Relaxed structures: amorphous Al0.7Ho0.3O1.5 on GaN

The learned potential PET-MAD made the insulator by melting and quenching. DFT then relaxed each cell, the stacks only partly.

A periodic stack with two interfaces, and hydrogen caps where the channel is cut (Al35Ga120H18Ho15N120O84), relaxed in r2SCAN:
392
Lattice="9.5674 5.5237 0 -9.5674 5.5237 0 0 0 46.8555" pbc="T T T"
Ga -1.603 2.71 0.001
Ga -3.183 5.52 0.037
Ga -4.776 8.284 0.025
Ga -1.587 8.369 0.018
Ga 6.37 5.524 0.34
N 0.018 1.834 0.648
N 3.176 1.857 0.592
N -7.937 4.587 0.625
N -1.602 4.567 0.625
N 1.605 4.586 0.614
N -0.024 7.335 0.575
N 3.155 7.335 0.602
N -3.155 7.381 0.637
N 6.323 7.381 0.64
N -4.791 4.618 0.658
N 4.792 4.591 0.715
N 8.009 4.67 0.694
Ga 0.011 1.84 2.575
Ga 3.176 1.841 2.556
Ga -3.196 1.866 2.623
Ga -7.962 4.601 2.571
Ga -4.791 4.611 2.591
Ga -1.592 4.602 2.578
Ga 1.593 4.593 2.563
Ga -3.184 7.366 2.589
Ga 0.002 7.353 2.557
Ga 3.179 7.361 2.566
Ga -1.571 10.131 2.643
Ga 4.767 4.594 2.652
N 0 0 3.237
N -4.784 2.762 3.237
N -1.595 2.762 3.237
N 1.595 2.762 3.237
N 4.784 2.762 3.237
N -6.378 5.524 3.237
N -3.189 5.524 3.237
N 0 5.524 3.237
N 3.189 5.524 3.237
N 6.378 5.524 3.237
N -1.595 8.286 3.237
N 1.595 8.286 3.237
Ga 0 0 5.194
Ga -4.784 2.762 5.194
Ga -1.595 2.762 5.194
Ga 1.595 2.762 5.194
Ga 4.784 2.762 5.194
Ga -6.378 5.524 5.194
Ga -3.189 5.524 5.194
Ga 0 5.524 5.194
Ga 3.189 5.524 5.194
Ga 6.378 5.524 5.194
Ga -1.595 8.286 5.194
Ga 1.595 8.286 5.194
N -3.189 1.841 5.835
N 0 1.841 5.835
N 3.189 1.841 5.835
N -7.973 4.603 5.835
N -4.784 4.603 5.835
N -1.595 4.603 5.835
N 1.595 4.603 5.835
N 4.784 4.603 5.835
N 7.973 4.603 5.835
N -3.189 7.365 5.835
N 0 7.365 5.835
N 3.189 7.365 5.835
Ga -3.189 1.841 7.792
Ga 0 1.841 7.792
Ga 3.189 1.841 7.792
Ga -7.973 4.603 7.792
Ga -4.784 4.603 7.792
Ga -1.595 4.603 7.792
Ga 1.595 4.603 7.792
Ga 4.784 4.603 7.792
Ga 7.973 4.603 7.792
Ga -3.189 7.365 7.792
Ga 0 7.365 7.792
Ga 3.189 7.365 7.792
N 0 0 8.432
N -4.784 2.762 8.432
N -1.595 2.762 8.432
N 1.595 2.762 8.432
N 4.784 2.762 8.432
N -6.378 5.524 8.432
N -3.189 5.524 8.432
N 0 5.524 8.432
N 3.189 5.524 8.432
N 6.378 5.524 8.432
N -1.595 8.286 8.432
N 1.595 8.286 8.432
Ga 0 0 10.389
Ga -4.784 2.762 10.389
Ga -1.595 2.762 10.389
Ga 1.595 2.762 10.389
Ga 4.784 2.762 10.389
Ga -6.378 5.524 10.389
Ga -3.189 5.524 10.389
Ga 0 5.524 10.389
Ga 3.189 5.524 10.389
Ga 6.378 5.524 10.389
Ga -1.595 8.286 10.389
Ga 1.595 8.286 10.389
N -3.189 1.841 11.029
N 0 1.841 11.029
N 3.189 1.841 11.029
N -7.973 4.603 11.029
N -4.784 4.603 11.029
N -1.595 4.603 11.029
N 1.595 4.603 11.029
N 4.784 4.603 11.029
N 7.973 4.603 11.029
N -3.189 7.365 11.029
N 0 7.365 11.029
N 3.189 7.365 11.029
H -3.189 1.841 12.049
H 0 1.841 12.049
H 3.189 1.841 12.049
H -7.973 4.603 12.049
H -1.595 4.603 12.049
H 4.784 4.603 12.049
H -3.189 7.365 12.049
H 0 7.365 12.049
H 3.189 7.365 12.049
H -3.189 1.841 16.009
H 0 1.841 16.009
H 3.189 1.841 16.009
H -7.973 4.603 16.009
H -1.595 4.603 16.009
H 4.784 4.603 16.009
H -3.189 7.365 16.009
H 0 7.365 16.009
H 3.189 7.365 16.009
N -3.189 1.841 17.029
N 0 1.841 17.029
N 3.189 1.841 17.029
N -7.973 4.603 17.029
N -4.784 4.603 17.029
N -1.595 4.603 17.029
N 1.595 4.603 17.029
N 4.784 4.603 17.029
N 7.973 4.603 17.029
N -3.189 7.365 17.029
N 0 7.365 17.029
N 3.189 7.365 17.029
Ga 0 0 17.669
Ga -4.784 2.762 17.669
Ga -1.595 2.762 17.669
Ga 1.595 2.762 17.669
Ga 4.784 2.762 17.669
Ga -6.378 5.524 17.669
Ga -3.189 5.524 17.669
Ga 0 5.524 17.669
Ga 3.189 5.524 17.669
Ga 6.378 5.524 17.669
Ga -1.595 8.286 17.669
Ga 1.595 8.286 17.669
N 0 0 19.626
N -4.784 2.762 19.626
N -1.595 2.762 19.626
N 1.595 2.762 19.626
N 4.784 2.762 19.626
N -6.378 5.524 19.626
N -3.189 5.524 19.626
N 0 5.524 19.626
N 3.189 5.524 19.626
N 6.378 5.524 19.626
N -1.595 8.286 19.626
N 1.595 8.286 19.626
Ga -3.189 1.841 20.266
Ga 0 1.841 20.266
Ga 3.189 1.841 20.266
Ga -7.973 4.603 20.266
Ga -4.784 4.603 20.266
Ga -1.595 4.603 20.266
Ga 1.595 4.603 20.266
Ga 4.784 4.603 20.266
Ga 7.973 4.603 20.266
Ga -3.189 7.365 20.266
Ga 0 7.365 20.266
Ga 3.189 7.365 20.266
N -3.189 1.841 22.223
N 0 1.841 22.223
N 3.189 1.841 22.223
N -7.973 4.603 22.223
N -4.784 4.603 22.223
N -1.595 4.603 22.223
N 1.595 4.603 22.223
N 4.784 4.603 22.223
N 7.973 4.603 22.223
N -3.189 7.365 22.223
N 0 7.365 22.223
N 3.189 7.365 22.223
Ga 0 0 22.863
Ga -4.784 2.762 22.863
Ga -1.595 2.762 22.863
Ga 1.595 2.762 22.863
Ga 4.784 2.762 22.863
Ga -6.378 5.524 22.863
Ga -3.189 5.524 22.863
Ga 0 5.524 22.863
Ga 3.189 5.524 22.863
Ga 6.378 5.524 22.863
Ga -1.595 8.286 22.863
Ga 1.595 8.286 22.863
N 0 0 24.82
N -4.784 2.762 24.82
N -1.595 2.762 24.82
N 1.595 2.762 24.82
N 4.784 2.762 24.82
N -6.378 5.524 24.82
N -3.189 5.524 24.82
N 0 5.524 24.82
N 3.189 5.524 24.82
N 6.378 5.524 24.82
N -1.595 8.286 24.82
N 1.595 8.286 24.82
Ga -0.002 1.838 25.412
Ga -7.964 4.602 25.433
Ga -6.365 7.358 25.442
Ga -4.781 4.601 25.451
Ga -1.59 4.607 25.492
Ga 1.581 4.622 25.463
Ga 4.794 4.609 25.484
Ga 7.968 4.612 25.5
Ga -3.196 7.369 25.482
Ga -0.01 7.353 25.523
Ga 3.193 7.372 25.486
Ga 6.368 7.352 25.484
N 0.015 1.842 27.323
N -7.931 4.588 27.339
N -4.767 4.606 27.363
N 1.553 4.642 27.421
N 4.801 4.625 27.433
N 6.352 7.333 27.433
N -6.356 7.361 27.387
N -3.219 7.386 27.441
N -1.599 4.593 27.468
N 7.992 4.637 27.473
N -0.042 7.324 27.545
N 3.189 7.378 27.453
Ga 1.605 2.765 27.864
Ga -1.608 2.715 27.983
Ga -9.487 5.527 27.976
Ga -6.346 5.515 28.035
Ga 3.185 5.531 28.028
Ga 1.58 8.306 28.043
Ga -4.762 2.804 28.088
Ga 4.753 2.784 28.065
Ga -3.221 5.53 28.053
Ga -1.642 8.315 28.123
Ga -0.041 5.463 28.245
Ga 6.386 5.536 28.219
O -1.368 2.299 29.739
O 1.629 2.823 29.733
O -8.874 5.787 29.715
O -4.694 2.902 29.916
O 4.558 3.104 29.947
O -6.178 5.351 29.851
O 3.023 5.397 29.871
O -3.313 5.459 29.874
O -1.95 8.459 29.938
O 1.538 8.55 29.866
O 6.32 5.385 30.108
O -0.319 5.233 30.248
Al 0.24 1.867 30.306
Al 2.961 3.734 30.522
Al -7.638 4.612 30.644
Al 6.147 3.663 30.701
Al -4.695 4.617 30.935
Al -2.013 5.114 31.046
Ho 3.352 7.314 31.1
Ho -0.292 8.122 31.476
Ho -2.654 1.681 31.571
O -2.938 3.792 31.727
Al 0.843 5.208 31.745
O -6.299 3.926 31.823
O 1.416 6.809 31.866
O 0.622 10.043 31.901
O -0.234 1.849 31.97
O 2.077 3.965 32.021
O -1.844 6.484 32.164
O -4.631 5.885 32.314
O -3.488 8.649 32.33
O 4.907 6.901 32.556
Al 0.093 0.305 32.897
Al -3.413 7.004 32.909
O -0.14 4.92 33.196
O 7.989 5.808 33.453
O 1.561 0.946 33.625
O -0.197 7.917 33.627
Ho -6.223 5.139 33.732
Ho 0.774 3.006 33.805
Al -0.902 6.334 34.036
Al 4.535 7.18 34.232
O -2.624 6.53 34.607
Al 1.264 7.822 34.614
O -5.022 3.358 34.691
O 2.799 6.75 34.699
O 1.731 9.475 34.941
O -0.957 2.459 35.049
Al 7.653 6.469 35.039
O -5.272 6.663 35.053
O 5.859 6.429 35.258
O 0.39 6.485 35.555
O 1.569 3.792 35.71
Al 2.218 5.488 35.928
Al -3.809 6.238 35.938
O 3.907 4.777 36.341
Al -4.874 3.539 36.421
Ho 3.318 2.551 36.495
Al -7.828 4.815 36.509
O 8.384 5.868 36.537
O 1.632 1.062 36.629
O -3.684 4.746 36.861
Al 5.134 5.932 36.862
Ho -0.115 2.394 37.028
O -6.229 4.455 37.076
O -4.305 7.248 37.419
O 4.781 7.601 37.387
O -1.798 8.584 37.418
O 0.665 9.344 37.471
O 1.973 6.02 37.606
Al -0.919 10.074 37.632
Ho 0.039 7.155 37.803
O -1.955 2.852 38.176
O 6.022 5.525 38.319
Al -2.898 7.676 38.378
O 0.064 4.453 38.554
O -1.937 6.212 38.563
O 2.496 3.075 38.66
Al 1.787 4.691 38.716
Ho -5.387 5.328 38.838
Al -1.67 4.473 38.87
Ho -3.654 2.203 39.306
O -0.983 10.477 39.382
O -7.473 5.888 39.526
Al 6.866 4.832 39.681
O 0.507 7.704 39.903
O -3.127 8.651 39.877
O -5.327 3.568 39.997
Al 2.648 1.942 40.066
O -5.198 7.055 40.226
O -2.627 4.103 40.325
O 2.264 5.393 40.268
Ho 0.894 9.839 40.644
O 6.367 6.003 40.891
Al 1.455 6.817 41.017
Al -3.921 7.733 41.178
O 2.245 2.732 41.605
Al -5.764 3.662 41.71
Al 2.373 4.439 41.761
Al -2.76 4.787 41.922
O -2.851 6.539 41.88
O 2.218 8.093 41.905
O -6.931 5.02 42.057
Al 5.279 6.091 42.21
O 4.613 7.647 42.337
O 3.794 5.11 42.533
O 1.218 5.639 42.472
O 5.378 3.131 42.636
O -0.173 9.989 42.648
O -4.372 4.518 42.683
O -0.14 1.881 42.924
O -1.309 4.418 42.923
Al -0.252 5.733 43.43
O -0.69 7.366 43.387
Ho -7.785 6.412 43.454
O 5.974 5.546 43.749
Ho 8.129 5.961 43.71
Ho 3.059 7.163 43.854
Ho -2.892 7.46 43.933
Al 4.672 4.291 43.969
Al -0.325 3.189 44.139
Al -0.033 8.902 44.093
Al -4.767 4.651 44.388
O 1.334 2.667 44.903
O -6.194 5.594 44.929
O 1.413 8.206 44.94
O -5.103 3.019 45.033
O -0.029 4.961 44.996
O 3.506 5.352 45.036
O -3.386 5.576 45.049
O 0.245 10.82 44.994
O -1.584 2.343 45.076
O 5.022 2.989 45.105
O -1.596 8.891 45.094
Ga 1.577 2.765 46.719
Ga -9.499 5.542 46.814
Ga -6.369 5.543 46.783
Ga 0.002 5.454 46.791
Ga 3.21 5.47 46.841
Ga 1.572 8.285 46.798
Ga 4.723 8.308 46.847

A periodic stack with two interfaces, and hydrogen caps where the channel is cut (Al35Ga120H18Ho15N120O84), relaxed in r2SCAN:
392
Lattice="9.5674 5.5237 0 -9.5674 5.5237 0 0 0 47.1649" pbc="T T T"
Ga -4.722 2.739 0.028
Ga -3.186 5.525 0.021
Ga 1.646 8.283 0.038
Ga 0.091 5.579 0.079
Ga 0.066 10.987 0.144
N 0.032 1.828 0.634
N -3.109 1.854 0.634
N -1.552 4.63 0.59
N 4.879 4.613 0.606
N -6.354 7.335 0.605
N 3.24 7.323 0.6
N -3.134 7.363 0.602
N -1.551 10.047 0.621
N -7.892 4.578 0.718
N -4.757 4.588 0.65
N 1.656 4.594 0.671
N 0.033 7.408 0.684
Ga -3.175 1.842 2.58
Ga 0.004 1.848 2.586
Ga -7.956 4.599 2.629
Ga -4.786 4.603 2.596
Ga -1.591 4.603 2.571
Ga 1.608 4.601 2.601
Ga 4.798 4.606 2.56
Ga -6.377 7.359 2.565
Ga -3.179 7.372 2.569
Ga -0.004 7.38 2.606
Ga 3.194 7.354 2.575
Ga -1.599 10.106 2.579
N 0 0 3.237
N -4.784 2.762 3.237
N -1.595 2.762 3.237
N 1.595 2.762 3.237
N 4.784 2.762 3.237
N -6.378 5.524 3.237
N -3.189 5.524 3.237
N 0 5.524 3.237
N 3.189 5.524 3.237
N 6.378 5.524 3.237
N -1.595 8.286 3.237
N 1.595 8.286 3.237
Ga 0 0 5.194
Ga -4.784 2.762 5.194
Ga -1.595 2.762 5.194
Ga 1.595 2.762 5.194
Ga 4.784 2.762 5.194
Ga -6.378 5.524 5.194
Ga -3.189 5.524 5.194
Ga 0 5.524 5.194
Ga 3.189 5.524 5.194
Ga 6.378 5.524 5.194
Ga -1.595 8.286 5.194
Ga 1.595 8.286 5.194
N -3.189 1.841 5.835
N 0 1.841 5.835
N 3.189 1.841 5.835
N -7.973 4.603 5.835
N -4.784 4.603 5.835
N -1.595 4.603 5.835
N 1.595 4.603 5.835
N 4.784 4.603 5.835
N 7.973 4.603 5.835
N -3.189 7.365 5.835
N 0 7.365 5.835
N 3.189 7.365 5.835
Ga -3.189 1.841 7.792
Ga 0 1.841 7.792
Ga 3.189 1.841 7.792
Ga -7.973 4.603 7.792
Ga -4.784 4.603 7.792
Ga -1.595 4.603 7.792
Ga 1.595 4.603 7.792
Ga 4.784 4.603 7.792
Ga 7.973 4.603 7.792
Ga -3.189 7.365 7.792
Ga 0 7.365 7.792
Ga 3.189 7.365 7.792
N 0 0 8.432
N -4.784 2.762 8.432
N -1.595 2.762 8.432
N 1.595 2.762 8.432
N 4.784 2.762 8.432
N -6.378 5.524 8.432
N -3.189 5.524 8.432
N 0 5.524 8.432
N 3.189 5.524 8.432
N 6.378 5.524 8.432
N -1.595 8.286 8.432
N 1.595 8.286 8.432
Ga 0 0 10.389
Ga -4.784 2.762 10.389
Ga -1.595 2.762 10.389
Ga 1.595 2.762 10.389
Ga 4.784 2.762 10.389
Ga -6.378 5.524 10.389
Ga -3.189 5.524 10.389
Ga 0 5.524 10.389
Ga 3.189 5.524 10.389
Ga 6.378 5.524 10.389
Ga -1.595 8.286 10.389
Ga 1.595 8.286 10.389
N -3.189 1.841 11.029
N 0 1.841 11.029
N 3.189 1.841 11.029
N -7.973 4.603 11.029
N -4.784 4.603 11.029
N -1.595 4.603 11.029
N 1.595 4.603 11.029
N 4.784 4.603 11.029
N 7.973 4.603 11.029
N -3.189 7.365 11.029
N 0 7.365 11.029
N 3.189 7.365 11.029
H -3.189 1.841 12.049
H 0 1.841 12.049
H 3.189 1.841 12.049
H -7.973 4.603 12.049
H -1.595 4.603 12.049
H 4.784 4.603 12.049
H -3.189 7.365 12.049
H 0 7.365 12.049
H 3.189 7.365 12.049
H -3.189 1.841 16.009
H 0 1.841 16.009
H 3.189 1.841 16.009
H -7.973 4.603 16.009
H -1.595 4.603 16.009
H 4.784 4.603 16.009
H -3.189 7.365 16.009
H 0 7.365 16.009
H 3.189 7.365 16.009
N -3.189 1.841 17.029
N 0 1.841 17.029
N 3.189 1.841 17.029
N -7.973 4.603 17.029
N -4.784 4.603 17.029
N -1.595 4.603 17.029
N 1.595 4.603 17.029
N 4.784 4.603 17.029
N 7.973 4.603 17.029
N -3.189 7.365 17.029
N 0 7.365 17.029
N 3.189 7.365 17.029
Ga 0 0 17.669
Ga -4.784 2.762 17.669
Ga -1.595 2.762 17.669
Ga 1.595 2.762 17.669
Ga 4.784 2.762 17.669
Ga -6.378 5.524 17.669
Ga -3.189 5.524 17.669
Ga 0 5.524 17.669
Ga 3.189 5.524 17.669
Ga 6.378 5.524 17.669
Ga -1.595 8.286 17.669
Ga 1.595 8.286 17.669
N 0 0 19.626
N -4.784 2.762 19.626
N -1.595 2.762 19.626
N 1.595 2.762 19.626
N 4.784 2.762 19.626
N -6.378 5.524 19.626
N -3.189 5.524 19.626
N 0 5.524 19.626
N 3.189 5.524 19.626
N 6.378 5.524 19.626
N -1.595 8.286 19.626
N 1.595 8.286 19.626
Ga -3.189 1.841 20.266
Ga 0 1.841 20.266
Ga 3.189 1.841 20.266
Ga -7.973 4.603 20.266
Ga -4.784 4.603 20.266
Ga -1.595 4.603 20.266
Ga 1.595 4.603 20.266
Ga 4.784 4.603 20.266
Ga 7.973 4.603 20.266
Ga -3.189 7.365 20.266
Ga 0 7.365 20.266
Ga 3.189 7.365 20.266
N -3.189 1.841 22.223
N 0 1.841 22.223
N 3.189 1.841 22.223
N -7.973 4.603 22.223
N -4.784 4.603 22.223
N -1.595 4.603 22.223
N 1.595 4.603 22.223
N 4.784 4.603 22.223
N 7.973 4.603 22.223
N -3.189 7.365 22.223
N 0 7.365 22.223
N 3.189 7.365 22.223
Ga 0 0 22.863
Ga -4.784 2.762 22.863
Ga -1.595 2.762 22.863
Ga 1.595 2.762 22.863
Ga 4.784 2.762 22.863
Ga -6.378 5.524 22.863
Ga -3.189 5.524 22.863
Ga 0 5.524 22.863
Ga 3.189 5.524 22.863
Ga 6.378 5.524 22.863
Ga -1.595 8.286 22.863
Ga 1.595 8.286 22.863
N 0 0 24.82
N -4.784 2.762 24.82
N -1.595 2.762 24.82
N 1.595 2.762 24.82
N 4.784 2.762 24.82
N -6.378 5.524 24.82
N -3.189 5.524 24.82
N 0 5.524 24.82
N 3.189 5.524 24.82
N 6.378 5.524 24.82
N -1.595 8.286 24.82
N 1.595 8.286 24.82
Ga -3.189 1.857 25.448
Ga 4.794 4.614 25.374
Ga 7.966 4.604 25.419
Ga 3.167 1.841 25.509
Ga 0.003 1.852 25.494
Ga -4.791 4.606 25.489
Ga -1.602 4.614 25.494
Ga 1.582 4.601 25.506
Ga 3.196 7.348 25.507
Ga -3.213 7.366 25.48
Ga -0.013 7.355 25.466
Ga 1.585 10.121 25.452
N 7.924 4.611 27.342
N 4.854 4.677 27.25
N -3.2 1.918 27.374
N -4.863 4.621 27.449
N -0.098 7.349 27.421
N -3.318 7.397 27.449
N 1.514 10.08 27.393
N 3.096 1.837 27.512
N -0.024 1.86 27.467
N 1.54 4.61 27.475
N -1.655 4.654 27.455
N 3.175 7.283 27.521
Ga 6.376 5.607 27.928
Ga 4.652 2.911 28.018
Ga 9.485 5.525 27.979
Ga 1.535 8.204 28.02
Ga -1.693 8.311 27.971
Ga -4.813 2.782 28.118
Ga -1.617 2.813 28.056
Ga 3.24 5.348 28.054
Ga -6.491 5.487 28.058
Ga -3.278 5.541 28.131
Ga -0.057 5.543 28.161
Ga 1.53 2.803 28.291
O 3.748 3.959 29.381
O 6.64 5.869 29.782
O 1.275 8.228 29.837
O -2.078 8.519 29.816
O -0.283 10.697 29.826
O -4.485 2.872 29.894
O -1.62 2.898 29.949
O -6.897 5.214 29.9
O -0.142 5.49 30.024
O -3.408 5.789 29.961
O 1.201 2.976 30.121
Al 1.186 9.887 30.424
Al -3.105 2.02 30.508
Al 7.692 4.63 30.568
Al -0.251 3.841 30.784
Al -2.823 7.22 30.828
Ho 3.25 3.436 31.418
Ho -5.319 5.429 31.39
O -4.423 7.568 31.531
Ho 0.437 7.137 31.617
O 0.537 9.484 31.987
O 6.984 4.497 32.149
O 4.209 5.221 32.233
O -1.76 7.164 32.217
O 6.43 7.309 32.239
O 1.585 4.698 32.295
O -0.912 3.945 32.47
O -6.98 6.383 32.544
O -5.196 3.873 32.812
Al 5.815 5.713 32.78
O 2.195 7.349 32.836
Al 2.878 5.788 33.354
Ho -3.012 3.753 33.505
Ho -8.633 5.213 33.614
Ho -3.46 8.089 33.607
Al 0.504 4.082 33.651
O 3.916 3.006 33.761
Al 3.294 8.407 33.902
Al 2.61 1.942 33.97
O 0.841 2.287 33.996
O -3.868 5.975 34.236
O 4.186 6.843 34.262
O 6.145 5.186 34.498
O 1.761 5.17 34.678
O 1.795 9.184 34.747
O -2.769 2.358 35.031
O -0.517 4.267 35.229
Al -5.14 5.501 35.323
O -6.785 6.277 35.26
O -5.285 3.76 35.379
O 9.065 5.316 35.369
Al 5.534 6.646 35.499
Ho -0.689 2.088 35.734
Al 7.377 4.765 35.717
O -2.237 8.526 35.699
Al 0.657 5.39 36.018
O 0.063 7.007 36.417
O 1.24 2.302 36.742
Ho 0.75 9.237 36.68
O 6.828 5.973 36.865
O 4.45 6.952 36.873
Al -1.625 7.375 36.939
Al 4.045 8.655 37
O -5.272 5.858 37.079
Al -6.945 6.633 37.095
O -2.529 6.067 37.539
O 1.365 4.943 37.641
O 2.438 8.46 37.685
Al 1.621 3.282 38.108
O -4.2 3.601 38.097
O -8.014 5.581 38.105
Al -3.963 5.376 38.194
O -1.04 8.51 38.231
O 3.15 2.38 38.399
Ho 5.614 6.921 38.696
Ho 1.951 6.717 38.854
O 0.643 2.547 39.44
O 3.778 6.113 39.636
Al 1.267 0.796 39.683
O -4.388 6.094 39.771
O 7.486 6.548 39.805
Al -5.556 7.406 39.909
Al -1.197 8.126 39.913
O 0.553 7.942 40.51
O 1.072 5.146 40.612
O -1.489 6.561 40.648
O 4.713 3.269 40.665
O 0.288 10.725 40.696
O -3.994 2.756 40.8
Al 0.171 3.603 40.781
O -7.02 6.887 40.84
O -1.554 3.763 40.888
Al 8.113 5.411 40.98
O -2.072 9.286 40.977
Al -2.381 2.245 41.085
O 2.813 9.292 41.087
Al 0.099 6.425 41.424
Al 1.187 9.344 41.546
Ho 3.554 5.077 41.577
Ho -3.106 5.312 41.572
Al 4.165 8.567 41.839
Al -3.616 8.843 41.934
O 0.496 2.868 42.338
O 7.702 6.555 42.295
Al 1.999 1.896 42.503
O 3.832 7.008 42.57
O 5.411 4.779 42.707
O -3.399 7.324 42.758
O -4.663 4.272 42.934
O 3.01 3.283 42.974
O 0.652 6.372 43.033
O 0.654 9.068 43.201
O -1.808 5.351 43.354
O -8.136 6.045 43.374
Ho 0.026 4.355 44.11
Ho -0.828 1.05 44.249
Ho 5.069 6.337 44.247
Al -2.625 6.685 44.235
Al 0.361 7.479 44.431
Al 1.539 10.122 44.504
Al 3.326 3.499 44.702
Al -4.793 4.445 44.672
O -1.439 7.757 45.1
O -4.594 2.815 45.337
O -1.165 2.903 45.265
O 1.707 3.064 45.313
O -6.377 5.034 45.274
O 3.519 5.224 45.257
O -3.57 5.6 45.331
O 6.909 5.855 45.316
O -4.845 8.218 45.319
O 1.526 8.437 45.376
O 0.406 5.914 45.48
O 0.243 10.802 45.515
Ga -1.535 8.222 47.037
Ga -1.532 2.784 47.092
Ga 1.615 2.76 47.14
Ga -6.356 5.488 47.141
Ga 3.244 5.474 47.124
Ga 6.512 5.534 47.113
Ga -4.732 8.27 47.124
